Relaxed point defects in GaNZnO (Pmn21)

Each is one defect in a periodic cell, named by the atoms that it adds and removes. Nearby atoms may have rearranged, and its site needn't be the most stable one. Unless it was free, the lattice is the bulk crystal's, which may come from another functional.

Zn in place of one O atom (Ga16N16O15Zn17, charge -2, atomic moments summing to 1.3 μB), loosely relaxed in r2SCAN:
64
Lattice="-6.3939 5.5647 5.2076 -6.3939 5.5647 -5.2076 -6.3939 -5.5647 5.2076" pbc="T T T"
Ga -7.972 5.139 -2.602
Zn -9.507 7.843 -2.583
N -8.031 5.039 -0.69
N -11.197 5.222 -0.681
O -6.391 2.221 -0.552
O -9.609 2.253 -0.597
O -3.173 2.253 -0.599
O -9.709 7.808 -0.577
Zn -11.215 3.329 -0.167
Ga -6.391 0.357 -0.008
Ga -9.632 0.463 0.019
Ga -3.15 0.464 0.016
Zn -8.012 3.227 0.028
Zn -4.768 3.227 0.03
Ga -12.784 6.007 0.026
Ga -9.568 5.976 0.001
Zn -11.248 8.882 0.023
N -12.786 0.351 1.831
O -14.436 3.348 1.834
O -11.138 3.348 1.837
N -9.614 0.426 1.931
N -6.391 0.406 1.908
N -3.168 0.425 1.929
N -12.785 5.967 1.942
N -9.585 5.953 1.913
O -8.014 3.265 2.037
O -4.768 3.266 2.038
O -14.359 8.86 2.027
O -11.212 8.862 2.028
O -8.093 -2.199 2.149
O -4.69 -2.199 2.158
Zn -12.788 2.277 2.348
Ga -11.204 -0.423 2.607
Ga -8 -0.355 2.625
Ga -4.781 -0.354 2.627
Zn -9.67 2.28 2.625
Zn -6.392 2.26 2.597
Ga -14.385 5.107 2.589
Ga -11.185 5.106 2.591
Ga -8.013 5.103 2.61
Zn -15.939 7.787 2.61
Zn -12.784 7.806 2.645
Zn -9.63 7.787 2.606
O -6.391 -3.336 4.493
N -11.144 -0.526 4.518
N -7.977 -0.344 4.525
N -17.566 5.144 4.52
N -8.003 5.143 4.52
N -11.125 5.25 4.509
N -14.446 5.251 4.507
O -9.469 2.244 4.631
O -6.391 2.258 4.616
Zn -12.782 2.454 4.602
Zn -7.961 -2.236 5.039
Ga -6.391 -5.152 5.121
Ga -12.785 0.26 5.23
Ga -9.606 0.413 5.208
Zn -7.93 3.316 5.23
Zn -14.659 3.443 5.331
Zn -10.911 3.445 5.341
N -9.591 0.39 7.121
N -12.785 0.281 7.174
Zn -12.788 2.263 7.507
Ga -11.162 -0.461 7.818

Zn in place of one O atom (Ga16N16O15Zn17, charge -4), loosely relaxed in r2SCAN:
64
Lattice="-6.3939 5.5647 5.2076 -6.3939 5.5647 -5.2076 -6.3939 -5.5647 5.2076" pbc="T T T"
Ga -7.97 5.128 -2.58
Zn -9.441 7.856 -2.541
N -8.082 4.951 -0.687
N -11.204 5.256 -0.663
O -9.642 2.245 -0.583
O -3.143 2.243 -0.587
O -9.781 7.791 -0.572
O -6.392 2.223 -0.518
Zn -11.236 3.346 -0.214
Ga -6.391 0.332 0.001
Ga -9.648 0.465 0.035
Ga -3.137 0.464 0.033
Ga -12.784 6.03 0.046
Ga -9.55 5.983 0.007
Zn -11.239 8.896 0.042
Zn -8.039 3.187 0.064
Zn -4.745 3.187 0.06
N -12.786 0.286 1.812
O -14.47 3.388 1.773
O -11.108 3.385 1.781
N -9.632 0.44 1.945
N -6.391 0.421 1.923
N -3.151 0.442 1.944
N -9.582 5.952 1.922
N -12.785 5.974 1.959
O -14.353 8.843 2.038
O -11.217 8.842 2.042
O -8.031 3.251 2.069
O -4.753 3.252 2.066
O -8.12 -2.165 2.258
O -4.655 -2.163 2.263
Zn -12.792 2.261 2.316
Ga -11.208 -0.435 2.628
Ga -8.011 -0.334 2.642
Ga -4.771 -0.333 2.643
Zn -6.391 2.271 2.613
Ga -14.384 5.094 2.608
Ga -11.186 5.093 2.61
Ga -7.999 5.114 2.602
Zn -15.955 7.784 2.624
Zn -9.609 7.785 2.617
Zn -9.738 2.29 2.67
Zn -12.787 7.8 2.683
N -11.093 -0.611 4.52
N -7.97 -0.309 4.543
Zn -12.783 2.394 4.534
N -17.566 5.139 4.516
N -8.004 5.138 4.516
N -14.464 5.327 4.51
N -11.107 5.324 4.511
O -6.391 -3.347 4.631
O -9.396 2.223 4.638
O -6.389 2.28 4.632
Zn -7.941 -2.221 4.984
Ga -6.392 -5.155 5.114
Ga -12.786 0.258 5.143
Ga -9.623 0.415 5.216
Zn -7.935 3.326 5.244
Zn -14.592 3.424 5.29
Zn -10.973 3.418 5.303
Zn -12.783 2.328 6.959
N -12.785 0.256 7.15
N -9.593 0.389 7.132
Ga -11.177 -0.451 7.809

Zn in place of one O atom (Ga16N16O15Zn17, charge +3, atomic moments summing to 0.6 μB), loosely relaxed in r2SCAN:
64
Lattice="-6.3939 5.5647 5.2076 -6.3939 5.5647 -5.2076 -6.3939 -5.5647 5.2076" pbc="T T T"
Ga -8.037 5.054 -2.683
N -11.2 5.201 -0.708
N -7.987 5.267 -0.721
O -9.551 2.272 -0.625
O -6.408 2.261 -0.603
O -9.486 7.815 -0.619
O -3.215 2.228 -0.549
Zn -11.093 3.356 -0.144
Ga -6.408 0.437 0.005
Ga -3.211 0.392 -0.01
Ga -9.611 0.469 0.016
Zn -7.98 3.303 -0.016
Zn -4.814 3.265 -0.019
Ga -12.796 5.979 0.022
Ga -9.648 5.976 0.048
Zn -11.201 8.857 -0.002
N -12.821 0.394 1.937
N -9.607 0.422 1.934
N -6.418 0.419 1.92
N -3.217 0.377 1.91
Zn -12.598 2.32 1.867
O -11.059 3.375 1.922
N -12.798 5.939 1.934
N -9.597 6 1.94
O -7.988 3.343 1.984
O -4.858 3.337 2.004
O -14.39 8.83 2
O -11.198 8.884 2.013
O -14.375 3.214 2.123
O -8.003 -2.242 2.154
Zn -3.358 2.243 2.46
Ga -11.19 -0.42 2.608
Ga -4.834 -0.407 2.59
Zn -9.552 2.27 2.601
Zn -6.431 2.263 2.604
Ga -14.383 5.119 2.624
Ga -8.027 5.142 2.622
Ga -11.194 5.159 2.606
Zn -12.781 7.797 2.586
Zn -9.638 7.83 2.643
Ga -8.004 -0.359 2.658
Zn -13.947 1.8 3.824
N -11.172 -0.431 4.529
N -11.221 5.14 4.523
N -8.019 5.115 4.531
N -14.405 5.187 4.54
N -7.996 -0.403 4.561
O -9.63 2.23 4.63
O -6.375 2.242 4.626
N -17.572 5.145 4.555
O -6.382 -3.324 4.747
Zn -8.048 -2.256 5.148
Ga -6.415 -5.233 5.174
Ga -9.587 0.402 5.236
Zn -7.985 3.253 5.178
Zn -11.065 3.366 5.267
Ga -12.716 0.195 5.351
Zn -14.574 3.537 5.475
N -9.588 0.361 7.143
N -12.787 0.41 7.201
O -11.209 3.293 7.239
Zn -9.585 2.215 7.779
Ga -11.167 -0.427 7.857
Zn -12.788 2.264 7.866

Zn in place of one O atom (Ga16N16O15Zn17, charge -1, atomic moments summing to 0.6 μB), loosely relaxed in r2SCAN:
64
Lattice="-6.3939 5.5647 5.2076 -6.3939 5.5647 -5.2076 -6.3939 -5.5647 5.2076" pbc="T T T"
Ga -7.953 5.178 -2.583
Zn -9.542 7.835 -2.594
N -11.169 5.201 -0.684
N -7.926 5.195 -0.656
O -6.378 2.215 -0.569
O -3.252 2.182 -0.615
O -9.543 2.291 -0.59
O -9.743 7.804 -0.577
Zn -11.175 3.322 -0.156
Ga -6.394 0.366 -0.008
Ga -3.193 0.387 0.018
Ga -9.612 0.487 0.018
Zn -7.945 3.322 0.003
Zn -4.786 3.257 0.028
Ga -12.767 5.979 0.024
Ga -9.562 5.987 0.015
Zn -11.272 8.893 0.022
N -12.773 0.37 1.842
O -11.094 3.327 1.836
O -14.543 3.372 1.761
N -9.597 0.418 1.929
N -6.375 0.401 1.905
N -3.172 0.405 1.932
N -12.779 5.948 1.945
N -9.593 5.937 1.931
O -7.985 3.283 2.015
O -4.792 3.287 2.038
O -11.209 8.88 2.031
O -8.068 -2.222 2.133
O -4.739 -2.238 2.149
Zn -12.839 2.334 2.139
O -14.358 8.889 2.059
Ga -11.195 -0.405 2.612
Ga -7.984 -0.36 2.612
Ga -4.778 -0.376 2.625
Zn -9.614 2.273 2.604
Zn -6.39 2.253 2.603
Ga -14.385 5.087 2.593
Ga -11.191 5.073 2.601
Ga -8.007 5.103 2.615
Zn -15.922 7.796 2.623
Zn -12.78 7.8 2.623
Zn -9.65 7.78 2.594
Zn -12.876 2.559 4.361
N -11.141 -0.48 4.532
N -7.959 -0.368 4.508
N -11.179 5.073 4.543
N -8.01 5.128 4.526
N -17.555 5.162 4.531
N -14.438 5.226 4.52
O -6.404 -3.327 4.585
O -9.455 2.224 4.623
O -6.398 2.24 4.626
Zn -8.057 -2.261 4.995
Ga -6.397 -5.178 5.135
Ga -9.566 0.396 5.214
Ga -12.676 0.416 5.312
Zn -7.927 3.306 5.251
Zn -14.725 3.429 5.34
Zn -10.935 3.261 5.381
N -9.58 0.407 7.127
N -12.777 0.333 7.223
Zn -12.804 2.259 7.686
Ga -11.148 -0.449 7.831

Zn in place of one O atom (Ga16N16O15Zn17, charge -3, atomic moments summing to 0.7 μB), loosely relaxed in r2SCAN:
64
Lattice="-6.3939 5.5647 5.2076 -6.3939 5.5647 -5.2076 -6.3939 -5.5647 5.2076" pbc="T T T"
Ga -7.97 5.15 -2.584
Zn -9.469 7.859 -2.556
N -8.016 5.042 -0.673
N -11.189 5.229 -0.67
O -3.188 2.217 -0.598
O -9.599 2.265 -0.583
O -9.807 7.8 -0.583
O -6.385 2.211 -0.533
Zn -11.227 3.328 -0.202
Ga -6.395 0.329 -0.002
Ga -3.159 0.434 0.027
Ga -9.63 0.472 0.027
Zn -8.005 3.232 0.048
Ga -12.774 6.011 0.039
Ga -9.557 5.996 0.007
Zn -11.267 8.913 0.04
Zn -4.756 3.202 0.054
N -12.784 0.326 1.833
O -14.467 3.375 1.776
O -11.131 3.358 1.811
N -9.62 0.445 1.939
N -6.388 0.411 1.916
N -3.162 0.435 1.939
N -9.586 5.946 1.925
N -12.783 5.967 1.958
O -11.224 8.859 2.038
O -8.015 3.268 2.052
O -4.768 3.271 2.056
O -14.358 8.86 2.053
O -8.132 -2.17 2.226
O -4.671 -2.18 2.21
Zn -12.81 2.282 2.321
Ga -11.2 -0.421 2.614
Ga -8.006 -0.339 2.637
Ga -4.775 -0.346 2.639
Zn -6.39 2.262 2.611
Ga -14.387 5.092 2.602
Ga -11.186 5.089 2.605
Ga -8.002 5.116 2.612
Zn -15.949 7.785 2.625
Zn -9.632 7.783 2.606
Zn -9.702 2.296 2.652
Zn -12.786 7.801 2.667
N -11.103 -0.571 4.519
N -7.962 -0.331 4.534
Zn -12.81 2.448 4.54
N -7.999 5.144 4.523
N -17.57 5.163 4.524
N -11.128 5.208 4.528
N -14.459 5.268 4.516
O -6.395 -3.333 4.593
O -9.379 2.232 4.629
O -6.391 2.263 4.628
Zn -7.972 -2.242 4.976
Ga -6.395 -5.132 5.126
Ga -12.73 0.267 5.204
Ga -9.595 0.417 5.213
Zn -10.925 3.33 5.326
Zn -7.906 3.335 5.26
Zn -14.654 3.384 5.302
N -9.59 0.394 7.128
Zn -12.805 2.326 7.06
N -12.783 0.283 7.162
Ga -11.167 -0.444 7.822

Zn in place of one N atom (Ga16N15O16Zn17, charge +1), loosely relaxed in r2SCAN:
64
Lattice="-6.3939 5.5647 5.2076 -6.3939 5.5647 -5.2076 -6.3939 -5.5647 5.2076" pbc="T T T"
Zn -9.567 7.777 -2.605
Ga -8.062 4.917 -2.436
N -11.191 5.164 -0.683
O -6.395 2.238 -0.581
O -3.164 2.228 -0.55
N -8.028 5.093 -0.562
O -9.606 7.807 -0.598
O -9.627 2.227 -0.548
Ga -9.635 0.394 0.021
Ga -6.395 0.41 0.013
Ga -3.155 0.395 0.021
Zn -4.783 3.217 0.047
Zn -11.225 3.3 -0.015
Ga -12.789 5.975 0.004
Ga -9.624 5.991 0.018
Zn -11.207 8.873 -0.008
Zn -8.007 3.216 0.05
Zn -12.792 0.684 1.745
N -6.395 0.401 1.927
N -12.789 5.95 1.925
N -9.568 5.994 1.921
N -3.123 0.35 1.951
N -9.665 0.35 1.951
O -8 3.246 2.047
O -4.789 3.244 2.045
O -14.463 3.399 2.026
O -11.114 3.4 2.026
O -14.431 8.757 2.025
O -11.148 8.757 2.023
Ga -8.018 5.085 2.542
Ga -7.992 -0.423 2.615
Ga -4.797 -0.422 2.614
Zn -9.616 2.214 2.601
Zn -6.394 2.235 2.647
Ga -14.423 5.24 2.622
Ga -11.155 5.24 2.622
Zn -12.789 7.796 2.606
Zn -9.509 7.802 2.642
Zn -12.788 2.799 2.748
Ga -11.121 -0.646 2.768
O -6.396 -3.088 4.266
N -7.993 -0.401 4.525
N -17.589 5.139 4.47
N -7.987 5.141 4.473
N -14.399 5.18 4.536
N -11.178 5.181 4.536
N -11.156 -0.47 4.642
O -12.789 2.236 4.631
O -9.579 2.243 4.609
Ga -6.393 -4.926 4.688
O -6.396 2.246 4.653
Zn -7.959 -2.265 5.193
Ga -12.789 0.365 5.205
Ga -9.559 0.428 5.225
Zn -14.452 3.321 5.165
Zn -11.127 3.322 5.166
Zn -7.979 3.309 5.201
N -12.788 0.379 7.141
N -9.614 0.429 7.127
O -14.431 3.35 7.151
O -11.145 3.351 7.152
Zn -12.788 2.329 7.514
Ga -11.163 -0.482 7.747
Zn -9.675 2.236 7.852

Zn in place of one N atom (Ga16N15O16Zn17, charge +3), loosely relaxed in r2SCAN:
64
Lattice="-6.3939 5.5647 5.2076 -6.3939 5.5647 -5.2076 -6.3939 -5.5647 5.2076" pbc="T T T"
Ga -8.03 5.116 -2.563
N -11.195 5.13 -0.684
N -7.977 5.149 -0.659
O -9.601 2.221 -0.587
O -6.395 2.211 -0.61
O -3.189 2.218 -0.586
O -9.619 7.794 -0.604
Zn -7.982 3.253 -0.059
Zn -4.807 3.25 -0.057
Ga -9.586 0.399 -0.019
Ga -6.395 0.393 -0.007
Ga -3.201 0.396 -0.021
Zn -11.159 3.298 -0.043
Ga -9.611 5.975 -0.033
Zn -11.229 8.829 -0.011
Zn -12.761 1.317 1.567
N -9.611 0.391 1.903
N -6.396 0.377 1.906
N -3.176 0.393 1.901
N -12.788 5.965 1.9
N -9.627 5.976 1.876
O -8.017 3.245 1.955
O -4.776 3.248 1.959
O -14.351 8.901 2.015
O -11.225 8.899 2.015
O -14.307 3.247 2.072
O -11.285 3.235 2.073
Ga -8.123 5.034 2.508
Ga -7.989 -0.415 2.62
Ga -4.8 -0.411 2.617
Zn -9.601 2.237 2.593
Zn -6.396 2.237 2.568
Zn -3.191 2.237 2.592
Ga -14.386 5.18 2.574
Ga -11.193 5.174 2.575
Zn -15.938 7.808 2.615
Zn -12.787 7.803 2.59
Zn -9.639 7.804 2.616
Ga -11.146 -0.454 2.652
Zn -12.802 3.014 3.307
N -17.514 5.08 4.45
N -8.061 5.078 4.446
N -7.986 -0.437 4.526
N -14.375 5.113 4.5
N -11.203 5.113 4.501
N -11.206 -0.417 4.556
O -9.566 2.229 4.603
O -6.396 2.226 4.589
O -6.393 -3.451 4.965
O -12.79 2.272 5.042
Zn -8.023 -2.271 5.169
Ga -9.57 0.411 5.174
Ga -6.394 0.405 5.19
Zn -7.957 3.264 5.199
Ga -12.79 0.357 5.283
Zn -14.585 3.344 5.319
Zn -10.999 3.342 5.315
N -9.561 0.415 7.084
N -12.79 0.342 7.298
O -14.444 3.305 7.296
O -11.134 3.308 7.295
Zn -12.788 2.319 7.421
Ga -11.064 -0.528 7.719
Ga -12.788 0.33 9.548

Zn in place of one N atom (Ga16N15O16Zn17, charge +5), loosely relaxed in r2SCAN:
64
Lattice="-6.3939 5.5647 5.2076 -6.3939 5.5647 -5.2076 -6.3939 -5.5647 5.2076" pbc="T T T"
Zn -9.507 7.81 -2.654
Ga -8.346 4.969 -2.375
N -11.183 5.218 -0.666
O -9.609 2.239 -0.577
O -3.179 2.239 -0.577
N -7.976 5.097 -0.573
O -9.42 7.741 -0.631
O -6.394 2.24 -0.534
Zn -10.958 8.71 -0.272
Ga -9.594 0.414 0.013
Ga -6.394 0.404 0.017
Ga -3.193 0.413 0.012
Zn -11.168 3.361 -0.019
Ga -12.788 6.006 0.035
Zn -7.993 3.21 0.071
Zn -4.794 3.21 0.071
Ga -9.597 5.971 0.055
Zn -12.788 9.822 0.775
N -9.597 0.406 1.925
N -6.394 0.423 1.927
N -3.19 0.406 1.924
N -12.788 5.97 1.941
O -14.366 3.325 1.997
O -11.21 3.326 1.997
N -9.598 5.978 1.956
O -14.25 8.964 1.953
O -11.323 8.961 1.954
O -8.022 3.269 2.089
O -4.766 3.27 2.089
Ga -7.953 -0.374 2.635
Ga -4.835 -0.372 2.635
Zn -9.675 2.245 2.553
Zn -6.393 2.248 2.609
Ga -8.063 5.076 2.565
Ga -14.379 5.171 2.624
Ga -11.196 5.172 2.625
Zn -9.551 7.797 2.634
Zn -12.788 7.736 2.721
Ga -10.834 -0.596 2.833
Zn -12.788 2.677 2.838
O -6.393 -3.148 4.531
N -7.999 -0.346 4.542
N -14.397 5.161 4.537
N -11.178 5.162 4.537
N -11.204 -0.467 4.634
O -9.761 2.177 4.576
N -17.631 5.111 4.597
N -7.943 5.113 4.595
O -12.788 2.212 4.702
O -6.393 2.342 4.686
Zn -8.222 3.147 4.927
Zn -8.013 -2.204 5.189
Zn -14.373 3.349 5.246
Zn -11.201 3.349 5.245
Ga -12.787 0.402 5.288
Ga -9.585 0.408 5.264
N -9.583 0.414 7.166
O -14.457 3.362 7.239
O -11.118 3.364 7.239
N -12.788 0.429 7.3
Zn -12.787 2.453 7.634
Ga -11.119 -0.489 7.774
Zn -9.63 2.233 7.842
Ga -12.787 0.634 9.557

Zn in place of one N atom (Ga16N15O16Zn17, charge -1), loosely relaxed in r2SCAN:
64
Lattice="-6.3939 5.5647 5.2076 -6.3939 5.5647 -5.2076 -6.3939 -5.5647 5.2076" pbc="T T T"
Zn -9.471 7.785 -2.634
Ga -7.97 4.916 -2.505
N -11.197 5.16 -0.681
O -6.396 2.241 -0.587
N -8.026 5.08 -0.607
O -9.595 7.795 -0.617
O -9.647 2.227 -0.546
O -3.145 2.228 -0.544
Ga -9.657 0.387 0.003
Ga -6.394 0.414 0.01
Ga -3.131 0.389 0.005
Zn -8.021 3.224 0.034
Zn -4.771 3.228 0.029
Zn -11.287 3.276 0.001
Ga -12.789 5.978 0.005
Ga -9.607 5.978 -0.004
Zn -11.195 8.852 -0.03
N -9.686 0.34 1.931
N -3.104 0.34 1.934
N -6.395 0.4 1.924
Zn -12.797 0.88 1.887
N -12.788 5.989 1.923
N -9.552 6.017 1.898
O -8.029 3.213 2.026
O -4.761 3.213 2.022
O -14.473 3.49 2.003
O -11.106 3.487 2.005
O -14.451 8.726 1.997
O -11.126 8.725 1.995
Ga -8.009 5.074 2.509
Ga -8.01 -0.41 2.618
Ga -4.781 -0.409 2.619
Zn -9.712 2.218 2.573
Zn -6.394 2.25 2.61
Ga -14.43 5.268 2.604
Ga -11.147 5.267 2.606
Zn -12.788 7.824 2.598
Ga -11.217 -0.646 2.693
Zn -9.494 7.804 2.66
Zn -12.788 2.759 2.945
O -6.396 -3.219 4.279
N -17.558 5.089 4.408
N -8.015 5.092 4.412
N -7.986 -0.404 4.525
N -14.401 5.203 4.527
N -11.174 5.202 4.528
N -11.162 -0.481 4.592
O -9.588 2.232 4.589
O -6.395 2.238 4.624
Ga -6.39 -5.089 4.887
O -12.788 2.35 4.997
Ga -12.79 0.409 5.139
Zn -7.897 -2.288 5.207
Ga -9.579 0.413 5.198
Zn -7.987 3.289 5.179
Zn -14.487 3.353 5.21
Zn -11.088 3.353 5.214
N -12.788 0.313 7.076
N -9.63 0.453 7.1
O -14.437 3.365 7.203
O -11.139 3.366 7.204
Zn -12.787 2.261 7.508
Ga -11.172 -0.491 7.713
Zn -9.689 2.237 7.866

Zn in place of one N atom (Ga16N15O16Zn17, charge -3), relaxed in r2SCAN:
64
Lattice="-6.3939 5.5647 5.2076 -6.3939 5.5647 -5.2076 -6.3939 -5.5647 5.2076" pbc="T T T"
Ga -8.078 5.104 -2.604
Zn -9.457 7.762 -2.644
O -6.395 2.238 -0.575
N -11.22 5.118 -0.649
N -8.064 5.063 -0.635
O -9.609 7.788 -0.608
O -9.653 2.216 -0.544
O -3.138 2.214 -0.545
Ga -9.648 0.379 0.03
Ga -6.398 0.411 0.025
Ga -3.148 0.377 0.026
Zn -8.032 3.23 0.018
Zn -4.757 3.226 0.023
Ga -12.788 5.976 0.034
Ga -9.617 5.959 -0.004
Zn -11.191 8.876 0.005
Zn -11.317 3.211 0.052
N -9.458 0.349 1.927
N -3.328 0.349 1.925
N -6.393 0.399 1.934
Zn -12.782 0.782 1.916
N -9.558 6.039 1.898
N -12.789 6.067 1.947
O -8.021 3.21 2.017
O -4.768 3.211 2.021
O -14.509 3.538 2.027
O -11.068 3.539 2.029
O -14.486 8.779 2.016
O -11.089 8.777 2.017
Ga -8.014 5.069 2.485
Ga -11.101 -0.462 2.614
Ga -7.935 -0.448 2.645
Ga -4.852 -0.448 2.645
Zn -9.726 2.197 2.563
Zn -6.395 2.247 2.613
Ga -14.423 5.305 2.62
Ga -11.155 5.306 2.619
Zn -12.788 7.947 2.595
Zn -9.497 7.825 2.664
Zn -12.788 2.74 2.873
O -6.397 -3.267 4.258
N -17.551 5.089 4.391
N -8.037 5.085 4.384
N -14.394 5.195 4.528
N -11.19 5.195 4.527
N -11.115 -0.506 4.583
N -7.961 -0.446 4.56
O -9.575 2.222 4.601
O -6.395 2.239 4.638
Ga -6.405 -5.123 4.952
Ga -12.787 0.37 5.044
O -12.788 2.323 4.964
Ga -9.564 0.394 5.207
Zn -14.475 3.333 5.196
Zn -11.102 3.334 5.196
Zn -7.991 3.31 5.211
Zn -7.867 -2.352 5.259
N -12.79 0.273 7.016
N -9.626 0.474 7.109
O -14.397 3.331 7.197
O -11.178 3.331 7.196
Zn -12.788 2.191 7.494
Ga -11.172 -0.494 7.698
Zn -9.684 2.26 7.873

Zn in place of one N atom (Ga16N15O16Zn17, charge +2, atomic moments summing to 0.7 μB), loosely relaxed in r2SCAN:
64
Lattice="-6.3939 5.5647 5.2076 -6.3939 5.5647 -5.2076 -6.3939 -5.5647 5.2076" pbc="T T T"
Zn -9.581 7.799 -2.602
Ga -8.147 4.974 -2.446
N -11.192 5.159 -0.684
O -9.615 2.23 -0.564
O -6.395 2.235 -0.596
O -3.176 2.23 -0.564
N -8.013 5.116 -0.582
O -9.605 7.809 -0.596
Ga -9.606 0.401 0
Ga -6.395 0.408 -0.001
Ga -3.182 0.401 0.001
Zn -7.996 3.227 0.019
Zn -4.794 3.228 0.017
Zn -11.202 3.304 -0.022
Ga -9.629 5.997 0.011
Zn -11.212 8.856 -0.015
Zn -12.793 0.723 1.695
N -9.622 0.38 1.929
N -6.395 0.404 1.913
N -3.167 0.38 1.93
N -12.788 5.959 1.917
N -9.595 5.985 1.912
O -4.787 3.25 2.015
O -14.404 3.337 2.024
O -11.173 3.34 2.024
O -8.003 3.252 2.018
O -14.402 8.825 2.025
O -11.177 8.825 2.023
Ga -8.049 5.073 2.525
Ga -7.974 -0.417 2.616
Ga -4.816 -0.416 2.616
Zn -9.604 2.235 2.606
Zn -6.395 2.242 2.619
Ga -14.403 5.207 2.607
Ga -11.174 5.209 2.609
Zn -12.789 7.8 2.602
Zn -9.552 7.8 2.632
Ga -11.035 -0.59 2.758
Zn -12.788 2.817 2.913
O -6.395 -3.175 4.393
N -7.992 -0.406 4.523
N -17.552 5.117 4.46
N -8.021 5.12 4.463
N -14.389 5.157 4.523
N -11.188 5.158 4.524
N -11.171 -0.447 4.622
O -9.58 2.246 4.612
O -6.396 2.244 4.632
O -12.789 2.252 4.739
Zn -7.982 -2.26 5.185
Ga -12.789 0.382 5.235
Ga -9.555 0.433 5.217
Ga -6.396 0.412 5.206
Zn -14.474 3.326 5.222
Zn -11.104 3.326 5.223
Zn -7.973 3.293 5.195
N -9.588 0.419 7.118
N -12.788 0.375 7.186
O -14.432 3.336 7.204
O -11.145 3.337 7.205
Zn -12.788 2.335 7.585
Ga -11.133 -0.494 7.73
Zn -9.632 2.233 7.84
Ga -12.785 0.514 9.767

Zn in place of one N atom (Ga16N15O16Zn17, charge +4, atomic moments summing to 0.6 μB), loosely relaxed in r2SCAN:
64
Lattice="-6.3939 5.5647 5.2076 -6.3939 5.5647 -5.2076 -6.3939 -5.5647 5.2076" pbc="T T T"
Zn -6.394 4.643 -4.215
Zn -9.555 7.809 -2.62
Ga -8.2 5.071 -2.411
N -11.177 5.182 -0.669
O -9.602 2.232 -0.584
O -6.394 2.229 -0.555
O -3.186 2.232 -0.584
N -7.978 5.122 -0.564
O -9.516 7.773 -0.603
Zn -11.09 8.728 -0.145
Ga -9.595 0.412 0.017
Ga -6.393 0.391 0.016
Ga -3.191 0.412 0.017
Zn -7.99 3.224 0.034
Zn -4.798 3.224 0.033
Zn -11.154 3.337 -0.009
Ga -12.787 5.965 0.019
Ga -9.61 5.978 0.045
N -9.603 0.405 1.933
N -6.393 0.39 1.929
N -3.183 0.405 1.933
N -12.788 5.948 1.932
O -14.374 3.294 2.014
O -11.202 3.295 2.014
N -9.605 5.972 1.954
O -14.287 8.931 1.976
O -11.289 8.931 1.976
O -8.003 3.268 2.055
O -4.784 3.268 2.055
Ga -7.976 -0.401 2.631
Ga -4.811 -0.401 2.631
Zn -9.626 2.245 2.587
Zn -6.393 2.223 2.606
Ga -14.375 5.149 2.624
Ga -11.201 5.15 2.623
Ga -8.072 5.062 2.569
Zn -15.988 7.813 2.618
Zn -9.587 7.812 2.618
Zn -12.788 7.738 2.679
Ga -10.981 -0.494 2.796
Zn -12.788 2.529 2.768
O -6.394 -3.135 4.51
N -8.003 -0.383 4.539
N -14.4 5.156 4.537
N -11.174 5.156 4.536
N -11.203 -0.442 4.643
O -9.666 2.209 4.604
O -6.394 2.255 4.642
N -17.633 5.122 4.59
N -7.941 5.123 4.591
O -12.788 2.212 4.687
Zn -8.091 3.163 5.062
Zn -8.027 -2.228 5.199
Zn -14.399 3.327 5.21
Zn -11.176 3.327 5.21
Ga -12.788 0.407 5.306
Ga -9.571 0.413 5.252
N -9.575 0.407 7.161
O -14.464 3.345 7.212
O -11.111 3.345 7.211
N -12.787 0.43 7.313
Zn -12.787 2.471 7.604
Ga -11.109 -0.503 7.776
Ga -12.786 0.646 9.494

Zn in place of one N atom (Ga16N15O16Zn17, charge -2, atomic moments summing to 0.7 μB), loosely relaxed in r2SCAN:
64
Lattice="-6.3939 5.5647 5.2076 -6.3939 5.5647 -5.2076 -6.3939 -5.5647 5.2076" pbc="T T T"
Ga -8.04 5.006 -2.554
Zn -9.473 7.774 -2.639
N -11.211 5.138 -0.666
O -6.395 2.241 -0.581
N -8.047 5.072 -0.62
O -9.605 7.792 -0.613
O -9.65 2.224 -0.544
O -3.141 2.223 -0.544
Ga -9.645 0.386 0.015
Ga -6.395 0.414 0.016
Ga -3.147 0.385 0.015
Zn -11.304 3.245 0.027
Zn -8.025 3.228 0.026
Zn -4.765 3.227 0.026
Ga -12.789 5.979 0.019
Ga -9.614 5.969 -0.004
Zn -11.193 8.869 -0.008
N -9.553 0.346 1.928
N -3.235 0.347 1.929
N -6.394 0.402 1.928
Zn -12.786 0.813 1.914
N -12.789 6.027 1.935
N -9.556 6.027 1.898
O -8.023 3.216 2.023
O -4.767 3.216 2.023
O -14.489 3.506 2.017
O -11.087 3.508 2.017
O -14.472 8.75 2.01
O -11.105 8.75 2.009
Ga -8.011 5.075 2.5
Ga -7.965 -0.428 2.63
Ga -4.823 -0.429 2.63
Zn -9.712 2.209 2.568
Zn -6.395 2.251 2.614
Ga -14.425 5.281 2.612
Ga -11.152 5.283 2.612
Zn -12.788 7.887 2.597
Ga -11.141 -0.559 2.655
Zn -9.493 7.813 2.662
Zn -12.787 2.733 2.892
O -6.398 -3.241 4.272
N -17.554 5.096 4.403
N -8.026 5.095 4.403
N -7.973 -0.426 4.541
N -14.394 5.197 4.525
N -11.184 5.197 4.525
N -11.135 -0.494 4.589
O -9.579 2.228 4.594
O -6.395 2.242 4.634
Ga -6.397 -5.1 4.925
O -12.789 2.335 4.965
Ga -12.788 0.389 5.09
Zn -7.882 -2.318 5.234
Ga -9.57 0.405 5.203
Zn -14.48 3.341 5.199
Zn -11.098 3.341 5.2
Zn -7.99 3.304 5.2
N -12.789 0.297 7.045
N -9.626 0.461 7.105
O -14.416 3.348 7.197
O -11.161 3.347 7.197
Zn -12.789 2.229 7.503
Ga -11.173 -0.489 7.708
Zn -9.689 2.247 7.87
